Relaxed surfaces of Rb2Te3O7 (P-1)

Miller indices refer to the conventional cell with roughly a = 6.7 Å, b = 7.3 Å, c = 10.7 Å, alpha = 90.8°, beta = 110.7°, gamma = 106.8°. A slab's termination, or an adsorbate's site, needn't be the most stable one. Unless it was free, the lattice is the bulk crystal's, which may come from another functional.

A (1-11) slab (42 O, 12 Rb and 18 Te atoms), relaxed in r2SCAN with the first 24 atoms held:
72
Lattice="8.3745 0 0 1.5225 12.7867 0 0 0 28.8505" pbc="T T F"
O 7.202 3.045 12.306
Te 7.481 1.183 12.639
Rb 3.743 3.171 12.721
O 9.225 11.294 12.859
O 0.997 1.33 13.009
O 8.917 8.441 13.504
Te 2.072 10.101 13.524
O 3.488 11.519 13.939
Te 7.17 5.252 14.055
Rb 6.628 11.568 14.205
O 6.816 1.076 14.343
O 3.411 1.039 14.399
O 2.091 4.645 14.508
O 5.495 4.682 14.452
Rb 3.801 6.94 14.646
Te 1.736 0.469 14.795
O 6.941 6.989 14.912
Te 8.357 8.407 15.326
O 1.512 10.067 15.347
O 7.909 4.391 15.841
O 1.204 7.214 15.991
Rb 5.163 2.55 16.129
Te 1.425 4.538 16.212
O 1.704 2.676 16.545
Rb 7.936 6.752 8.312
O 3.991 6.941 8.368
Te 3.894 5.029 8.459
O 3.967 2.385 8.619
O 5.779 4.876 8.7
O 5.042 12.302 9.138
Te 5.075 1.017 9.15
Te 3.668 8.737 9.41
O 6.724 2.282 9.547
O 1.897 8.349 9.585
Rb 1.427 2.405 9.773
O 8.133 4.624 10.088
O 3.179 4.792 10.129
Rb 8.578 10.595 10.217
O 7.116 8.216 10.376
Te 6.473 3.957 10.456
O 3.291 10.523 10.466
Te 4.584 11.91 10.95
O 4.733 0.946 10.999
O 4.303 7.923 11.09
O 5.925 10.746 11.463
Rb 1.368 6.371 11.572
Te 6.103 8.141 11.88
O 6.298 6.291 12.25
O 4.131 12.216 16.601
Te 4.326 10.367 16.97
Rb 9.06 12.136 17.278
O 4.503 7.761 17.388
O 6.126 10.584 17.76
O 4.173 4.775 17.851
Te 5.845 6.598 17.901
Te 2.433 1.764 18.394
O 7.138 7.984 18.385
O 3.313 10.292 18.475
Rb 1.851 7.913 18.634
O 5.727 0.929 18.722
O 0.774 1.097 18.763
Rb 7.48 3.316 19.077
O 2.182 3.439 19.303
O 8.532 10.159 19.265
Te 6.761 9.771 19.44
Te 3.831 4.704 19.7
O 5.387 6.206 19.712
O 3.127 0.845 20.151
O 4.939 3.336 20.232
Te 5.013 0.692 20.392
O 6.438 11.567 20.482
Rb 2.492 11.756 20.538

A (001) slab (28 O, 8 Rb and 12 Te atoms), relaxed in r2SCAN:
48
Lattice="6.7144 0 0 -2.1097 6.9949 0 0 0 35.5806" pbc="T T F"
Te 2.116 5.052 8.236
O 0.408 4.495 8.561
Rb 5.453 2.342 9.224
O 3.134 3.959 9.31
O 2.167 6.653 9.351
Te -1.471 5.678 10.463
O 1.888 0.091 10.939
Te 1.731 6.618 11.339
O -0.745 4.275 11.383
O 4.228 1.376 11.522
O 3.915 6.209 11.7
Rb 2.013 2.997 11.861
Rb 5.457 2.681 13.662
O 1.563 6.62 13.942
O 3.379 4.375 14.219
O 1.529 1.492 14.266
Te 3.782 6.127 14.439
O -0.954 5.681 14.891
Te 2.364 0.172 15.216
Rb 1.424 3.646 16.129
O 3.253 6.16 16.321
O 4.785 1.918 16.584
O 0.701 0.966 17.176
Te 5.684 0.652 17.69
Te 4.787 3.754 17.891
O 3.055 3.441 18.405
O 5.686 2.488 18.997
O 5.109 5.241 19.26
Rb 2.333 0.76 19.452
Te 1.392 4.234 20.364
O 2.602 5.72 20.689
Te 4.58 5.274 21.141
O 2.227 2.914 21.314
O 0.378 0.032 21.361
O 0.084 4.781 21.638
Rb 5.014 1.726 21.918
Rb 1.744 1.41 23.719
O 4.447 5.192 23.881
O -0.471 3.03 24.058
O 4.502 0.131 24.198
Te -0.084 4.783 24.242
O 1.869 4.315 24.642
Te 3.118 5.723 25.118
O -0.52 4.748 26.23
O 0.623 0.447 26.271
Rb 5.019 2.065 26.357
O 1.239 6.906 27.02
Te -0.469 6.349 27.345

A (01-2) slab (42 O, 12 Rb and 18 Te atoms), relaxed in r2SCAN:
72
Lattice="6.7144 0 0 1.2861 16.1182 0 0 0 29.1605" pbc="T T F"
O 7.282 10.41 7.939
Rb 7.61 13.061 8.032
O 5.332 8.6 9.015
Te 3.271 8.639 9.33
Te 4.169 14.567 9.417
O 4.32 12.312 9.47
O 2.498 0.416 9.633
Rb 4.866 4.618 9.607
Te 6.657 9.874 9.553
O 5.98 14.68 9.666
O 1.229 8.526 10.013
O 2.562 3.239 10.066
O 3.494 7.051 10.201
O 4.947 1.844 10.364
O 1.663 11.967 10.47
O 3.608 9.859 10.796
Te 6.185 0.491 10.919
Te 2.919 1.729 11.005
Te 3.388 11.897 11.07
Rb 1.47 5.606 11.216
O 3.528 14.158 11.159
O 0.803 1.64 11.672
Rb 6.642 13.259 12.241
O 5.144 5.056 12.35
Rb 5.254 7.858 12.385
O 6.643 16.076 12.469
O 2.983 3.478 13.276
Te 1.901 9.161 13.691
O 1.913 6.863 13.803
O 1.628 11.163 13.812
Rb 3.845 15.537 13.827
Te 0.872 3.321 13.883
Te 4.364 4.613 13.95
O 3.649 9.205 14.237
O 1.709 13.89 14.344
O 5.556 3.221 14.531
O 4.116 12.487 14.629
O 1.248 1.818 14.817
O 6.022 6.503 14.923
Te 5.308 11.095 15.211
Rb 5.827 0.17 15.334
O 1.329 4.545 15.348
Te 2.085 12.387 15.278
O 1.044 8.845 15.357
Te 1.056 6.547 15.47
O 6.689 12.229 15.885
O 4.315 15.75 16.692
Rb 4.418 7.849 16.776
O 4.528 10.652 16.81
Rb 3.03 2.449 16.919
O 2.155 14.068 17.489
Rb 1.488 10.102 17.944
O 6.144 1.55 18.002
Te 6.283 3.81 18.091
Te 6.753 13.979 18.156
Te 3.487 15.217 18.241
O 6.064 5.848 18.364
O 1.295 3.74 18.691
O 4.725 13.864 18.797
O 6.177 8.657 18.96
O 1.729 7.182 19.147
O 7.11 12.469 19.095
O 3.692 1.027 19.494
O 7.174 15.291 19.528
Te 3.015 5.834 19.607
Rb 4.806 11.09 19.553
Te 5.503 1.141 19.743
O 5.352 3.396 19.69
Te 6.401 7.068 19.831
O 4.34 7.107 20.146
Rb 2.061 2.647 21.128
O 2.389 5.298 21.221
